Relaxed structures from a DFT study of Si3Ge (P-4m2) with B on 3.12% of the Ge sites (3.8×10²⁰ cm⁻³); ordered alloy, periodic array of neutral dopants, at the undoped r2SCAN lattice

They can include metastable forms, forms that only their symmetry keeps from distorting, and reference structures, such as a clean host or a free molecule. Many lattices were held, and may come from another functional.

A doped cell (1 B, 31 Ge and 96 Si atoms), relaxed in r2SCAN on the undoped crystal's lattice:
128
Lattice="7.7711 7.7711 10.9852 7.7711 -7.7711 -10.9852 -7.7711 7.7711 -10.9852" pbc="T T T"
Si 1.946 0 -17.899
Ge 0 0 -16.495
Ge 3.88 0 -16.482
Si 3.887 -1.944 -15.077
Si 0 1.94 -15.082
Si 3.887 1.944 -15.077
Si -1.943 1.944 -13.733
Si 1.943 1.944 -13.733
Si 5.842 -3.895 -12.389
Si 1.944 0 -12.389
Si 5.831 0 -12.39
Si -1.948 3.888 -12.386
Si 1.948 3.888 -12.386
Si 5.842 3.895 -12.389
Ge 7.771 -3.965 -10.967
Ge 3.896 -3.896 -10.985
Ge 0 0 -10.985
Ge 3.889 0 -10.984
Ge 7.771 0 -10.979
Ge -3.896 3.896 -10.985
Ge 0 3.889 -10.986
Ge 3.896 3.896 -10.985
Ge 7.771 3.965 -10.967
Si 7.771 -6.076 -9.757
Si 7.771 6.076 -9.757
Si 7.771 -1.978 -9.591
Si 3.888 -1.948 -9.584
Si 0 1.944 -9.582
Si 3.888 1.948 -9.584
Si 7.771 1.978 -9.591
Si -3.895 5.842 -9.581
Si 0 5.831 -9.581
Si 3.895 5.842 -9.581
Si 5.877 -5.858 -8.296
Si 9.666 -5.858 -8.296
Si 5.877 5.858 -8.296
Si 9.666 5.858 -8.296
Si 1.944 -1.943 -8.237
Si 5.832 -1.947 -8.24
Si 9.71 -1.947 -8.24
Si 1.944 1.943 -8.237
Si 5.832 1.947 -8.24
Si 9.71 1.947 -8.24
Si -1.948 5.829 -8.242
Si 1.948 5.829 -8.242
Si 5.841 -3.909 -6.922
Si 9.702 -3.909 -6.922
Si 1.94 0 -6.888
Si 5.828 0 -6.895
Si 9.714 0 -6.895
Si -1.944 3.887 -6.893
Si 1.944 3.887 -6.893
Si 5.841 3.909 -6.922
Si 9.702 3.909 -6.922
Si -1.943 7.771 -6.895
Si 1.943 7.771 -6.895
Si 5.825 7.771 -6.913
Ge 3.891 -3.88 -5.493
Ge 7.771 -3.886 -5.5
Ge 11.651 -3.88 -5.493
Ge 0 0 -5.476
Ge 3.885 0 -5.485
Ge 7.771 0 -5.493
Ge 11.657 0 -5.485
Ge 0 3.88 -5.488
Ge 3.891 3.88 -5.493
Ge 7.771 3.886 -5.5
Ge 11.651 3.88 -5.493
Ge 0 7.771 -5.493
Ge 3.891 7.771 -5.497
Si 3.862 -1.931 -4.064
Si 7.771 -1.943 -4.09
Si 11.68 -1.931 -4.064
Si 0 1.946 -4.072
Si 3.862 1.931 -4.064
Si 7.771 1.943 -4.09
Si 11.68 1.931 -4.064
Si 0 5.828 -4.09
Si 3.884 5.827 -4.092
Si 7.771 5.831 -4.097
Si 0 9.715 -4.09
Si 3.884 9.715 -4.092
Si 1.913 -1.894 -2.689
Si 5.824 -1.939 -2.746
Si 9.719 -1.939 -2.746
Si 13.629 -1.894 -2.689
Si 1.913 1.894 -2.689
Si 5.824 1.939 -2.746
Si 9.719 1.939 -2.746
Si 13.629 1.894 -2.689
Si -1.942 5.823 -2.744
Si 1.942 5.823 -2.744
Si 5.828 5.827 -2.748
Si 9.714 5.827 -2.748
Si -1.942 9.719 -2.744
Si 1.942 9.719 -2.744
Si 5.793 0 -1.394
Si 9.749 0 -1.394
Si 1.929 3.876 -1.404
Si 5.823 3.883 -1.401
Si 9.719 3.883 -1.401
Si 1.94 7.771 -1.404
Si 5.827 7.771 -1.404
Si 1.929 11.666 -1.404
Si 1.695 0 -1.228
Si 13.847 0 -1.228
B 0 0 0
Ge 3.806 0 -0.019
Ge 7.771 0 -0.006
Ge 11.736 0 -0.019
Ge 3.875 3.875 0
Ge 7.771 3.882 -0.001
Ge 3.882 7.771 0.001
Si 3.876 1.929 1.404
Si 7.771 1.94 1.404
Si 11.666 1.929 1.404
Si 3.883 5.823 1.401
Si 7.771 5.827 1.404
Si 3.883 9.719 1.401
Si 5.823 1.942 2.744
Si 9.719 1.942 2.744
Si 5.827 5.828 2.748
Si 5.827 9.714 2.748
Si 5.827 3.884 4.092
Si 9.715 3.884 4.092
Si 5.831 7.771 4.097
Ge 7.771 3.891 5.497
Si 7.771 5.825 6.913
